Relaxed structures: I41md TaAs(001) on P63/mmc Mg(10-10)

11 cells of TaAs(001) on 8 of Mg(10-10), with [3-10] along [1-21-6]; the film is strained by +2.0% and −0.8% in the plane and −0.3% along its normal. The learned potential PET-MAD placed the film on the substrate, for up to three pairs of terminations. DFT then relaxed up to 6 Å on each side of the interface, with the rest of the substrate held and the rest of the film rigid, and the same atoms of each slab alone.

The interface (44 As, 80 Mg and 44 Ta atoms), relaxed in r2SCAN+rVV10:
168
Lattice="3.1418 10.473 0 -12.567 0 0 0 0 38.4" pbc="T T F"
Mg -9.429 3.925 7.515
Mg -6.287 3.925 7.515
Mg -3.146 3.925 7.515
Mg -0.004 3.925 7.515
Mg -9.429 9.161 7.515
Mg -6.288 9.161 7.515
Mg -3.146 9.161 7.515
Mg -0.004 9.161 7.515
Mg -11 1.307 8.279
Mg -7.858 1.307 8.279
Mg -4.717 1.307 8.279
Mg -1.575 1.307 8.279
Mg -7.858 6.543 8.279
Mg -4.717 6.543 8.279
Mg -1.575 6.543 8.279
Mg 1.567 6.543 8.279
Mg -10.999 3.926 10.205
Mg -7.857 3.926 10.205
Mg -4.716 3.926 10.205
Mg -1.574 3.926 10.205
Mg -7.857 9.163 10.205
Mg -4.716 9.163 10.205
Mg -1.574 9.163 10.205
Mg 1.568 9.163 10.205
Mg -9.427 1.31 11.057
Mg -6.285 1.31 11.057
Mg -3.144 1.31 11.057
Mg -0.002 1.31 11.057
Mg -9.427 6.546 11.057
Mg -6.285 6.546 11.057
Mg -3.144 6.546 11.057
Mg -0.002 6.546 11.057
Mg -9.425 3.927 12.911
Mg -6.284 3.927 12.911
Mg -3.142 3.927 12.911
Mg 0 3.927 12.911
Mg -9.425 9.164 12.911
Mg -6.284 9.164 12.911
Mg -3.142 9.164 12.911
Mg 0 9.164 12.911
Mg -10.996 1.309 13.818
Mg -7.854 1.309 13.818
Mg -4.713 1.309 13.818
Mg -1.571 1.309 13.818
Mg -7.854 6.546 13.818
Mg -4.713 6.546 13.818
Mg -1.571 6.546 13.818
Mg 1.571 6.546 13.818
Mg -10.946 3.898 15.48
Mg -1.717 9.248 15.48
Mg -7.747 3.73 15.733
Mg -1.587 4.123 15.709
Mg -7.924 8.938 15.656
Mg 1.614 9.403 15.733
Mg -4.711 9.001 15.844
Mg -4.694 3.959 15.973
Mg -9.46 0.96 16.262
Mg 0.034 6.919 16.323
Mg -9.393 6.223 16.45
Mg -3.086 1.475 16.541
Mg -0.021 1.649 16.475
Mg -6.329 6.444 16.65
Mg -2.982 6.616 16.993
Mg -6.361 1.15 17.095
Mg -9.592 3.006 18.141
Mg 0.403 4.708 18.074
Mg -0.688 9.528 18.11
Mg -8.248 10.271 18.267
Mg 2.049 8.003 18.365
Mg -6.868 3.524 19.347
Mg -1.503 0.141 19.37
Mg -8.821 0.448 19.383
Mg -4.23 1.685 19.448
Mg -2.342 4.267 19.376
Mg -7.638 7.77 19.373
Mg -3.278 8.976 19.353
Mg -9.669 5.449 19.519
Mg -4.994 6.16 19.462
Mg -0.518 7.035 19.459
Mg 0.46 2.338 19.552
Ta -9.47 2.917 21.235
Ta -0.645 9.569 21.223
Ta -11.495 0.016 21.289
Ta -6.625 0.993 21.27
Ta 0.22 4.803 21.266
Ta 2.239 7.692 21.311
Ta -4.623 3.864 21.405
Ta -7.44 5.731 21.421
Ta -2.674 6.728 21.354
Ta -5.482 8.609 21.359
Ta -1.813 2.013 21.464
As -9.068 0.544 22.186
As -4.233 1.445 22.227
As 0.68 2.427 22.22
As -7.069 3.335 22.22
As -2.187 4.393 22.247
As -9.925 5.286 22.211
As -0.2 7.196 22.19
As -7.918 8.133 22.214
As -3.048 9.113 22.206
As 1.778 10.055 22.19
As -5.05 6.247 22.27
Ta -2.774 0.528 24.173
Ta -10.48 1.478 24.172
Ta -5.635 2.422 24.186
Ta -0.773 3.382 24.179
Ta -8.485 4.335 24.173
Ta -3.627 5.294 24.209
Ta 1.219 6.241 24.166
Ta -6.497 7.194 24.194
Ta -1.636 8.137 24.164
Ta -9.352 9.094 24.171
Ta -4.494 10.054 24.16
As -5.205 0.043 25.133
As -0.345 1 25.134
As -8.062 1.953 25.134
As -3.202 2.903 25.14
As -10.912 3.86 25.132
As -6.064 4.808 25.142
As -1.197 5.766 25.138
As -8.925 6.716 25.136
As -4.061 7.679 25.14
As 0.791 8.62 25.129
As -6.921 9.575 25.133
Ta -9.059 0.526 27.066
Ta -4.204 1.479 27.066
Ta 0.652 2.431 27.066
Ta -7.06 3.383 27.066
Ta -2.204 4.335 27.066
Ta -9.916 5.287 27.066
Ta -5.06 6.239 27.066
Ta -0.205 7.191 27.066
Ta -7.916 8.143 27.066
Ta -3.061 9.095 27.066
Ta 1.794 10.047 27.066
As -11.486 0.05 28.047
As -6.631 1.002 28.047
As -1.775 1.954 28.047
As -9.487 2.906 28.047
As -4.631 3.858 28.047
As 0.224 4.811 28.047
As -7.487 5.763 28.047
As -2.632 6.715 28.047
As 2.224 7.667 28.047
As -5.488 8.619 28.047
As -0.633 9.571 28.047
Ta -5.205 0.045 30.053
Ta -0.349 0.997 30.053
Ta -8.061 1.949 30.053
Ta -3.206 2.901 30.053
Ta -10.917 3.853 30.053
Ta -6.062 4.805 30.053
Ta -1.206 5.757 30.053
Ta -8.918 6.709 30.053
Ta -4.062 7.661 30.053
Ta 0.793 8.614 30.053
Ta -6.919 9.566 30.053
As -2.779 0.521 31.004
As -10.49 1.473 31.004
As -5.635 2.425 31.004
As -0.779 3.377 31.004
As -8.491 4.329 31.004
As -3.635 5.281 31.004
As 1.22 6.233 31.004
As -6.491 7.186 31.004
As -1.636 8.138 31.004
As -9.348 9.09 31.004
As -4.492 10.042 31.004

The strained slab of I41md TaAs(001) alone (44 As and 44 Ta atoms), relaxed in r2SCAN+rVV10:
88
Lattice="3.1418 10.473 0 -12.567 0 0 0 0 24" pbc="T T F"
As -2.129 4.163 6.407
As -5.151 6.085 6.379
As -11.599 2.337 6.521
As -5.6 10.268 7.578
Ta -4.425 4.123 7.848
Ta -1.411 2.204 7.897
Ta 0.094 4.363 7.907
Ta -7.279 5.828 7.902
Ta -2.736 6.159 7.937
Ta -11.318 0.351 8.037
Ta -6.49 0.973 8.072
Ta -0.542 9.553 8.222
Ta -9.44 2.252 8.265
Ta -10.302 7.54 8.274
As -2.959 8.883 8.307
As -9.859 5.002 8.384
As -0.259 6.963 8.409
As -4.002 1.631 8.464
Ta -5.231 7.646 8.46
As -7.805 8.231 8.534
As 1.948 10.126 8.499
As -7.003 3.413 8.552
Ta -4.481 10.154 10.269
Ta -0.781 3.387 10.425
Ta -3.672 5.345 10.401
Ta -2.774 0.505 10.518
Ta -5.592 2.401 10.497
Ta -8.488 4.346 10.538
Ta 1.233 6.215 10.485
Ta -1.561 8.127 10.466
Ta -9.325 9.096 10.544
Ta -10.507 1.472 10.593
Ta -6.569 7.119 10.672
As -3.189 2.953 11.442
As -1.252 5.735 11.445
As -4.085 7.709 11.402
As -5.221 0.024 11.478
As -0.378 1.034 11.474
As -8.072 1.952 11.482
As -10.948 3.846 11.476
As -6.036 4.767 11.492
As -8.973 6.691 11.52
As 0.805 8.592 11.506
As -6.882 9.582 11.473
Ta -9.064 0.523 13.433
Ta -4.208 1.475 13.433
Ta 0.647 2.427 13.433
Ta -7.064 3.379 13.433
Ta -2.209 4.331 13.433
Ta -9.921 5.284 13.433
Ta -5.065 6.236 13.433
Ta -0.21 7.188 13.433
Ta -7.921 8.14 13.433
Ta -3.066 9.092 13.433
Ta 1.79 10.044 13.433
As -11.491 0.047 14.413
As -6.635 0.999 14.413
As -1.78 1.951 14.413
As -9.492 2.903 14.413
As -4.636 3.855 14.413
As 0.219 4.807 14.413
As -7.492 5.759 14.413
As -2.637 6.711 14.413
As 2.219 7.663 14.413
As -5.493 8.616 14.413
As -0.637 9.568 14.413
Ta -5.21 0.041 16.419
Ta -0.354 0.993 16.419
Ta -8.066 1.946 16.419
Ta -3.21 2.898 16.419
Ta -10.922 3.85 16.419
Ta -6.066 4.802 16.419
Ta -1.211 5.754 16.419
Ta -8.923 6.706 16.419
Ta -4.067 7.658 16.419
Ta 0.788 8.61 16.419
Ta -6.923 9.562 16.419
As -2.783 0.517 17.37
As -10.495 1.47 17.37
As -5.639 2.422 17.37
As -0.784 3.374 17.37
As -8.496 4.326 17.37
As -3.64 5.278 17.37
As 1.215 6.23 17.37
As -6.496 7.182 17.37
As -1.641 8.134 17.37
As -9.352 9.086 17.37
As -4.497 10.038 17.37
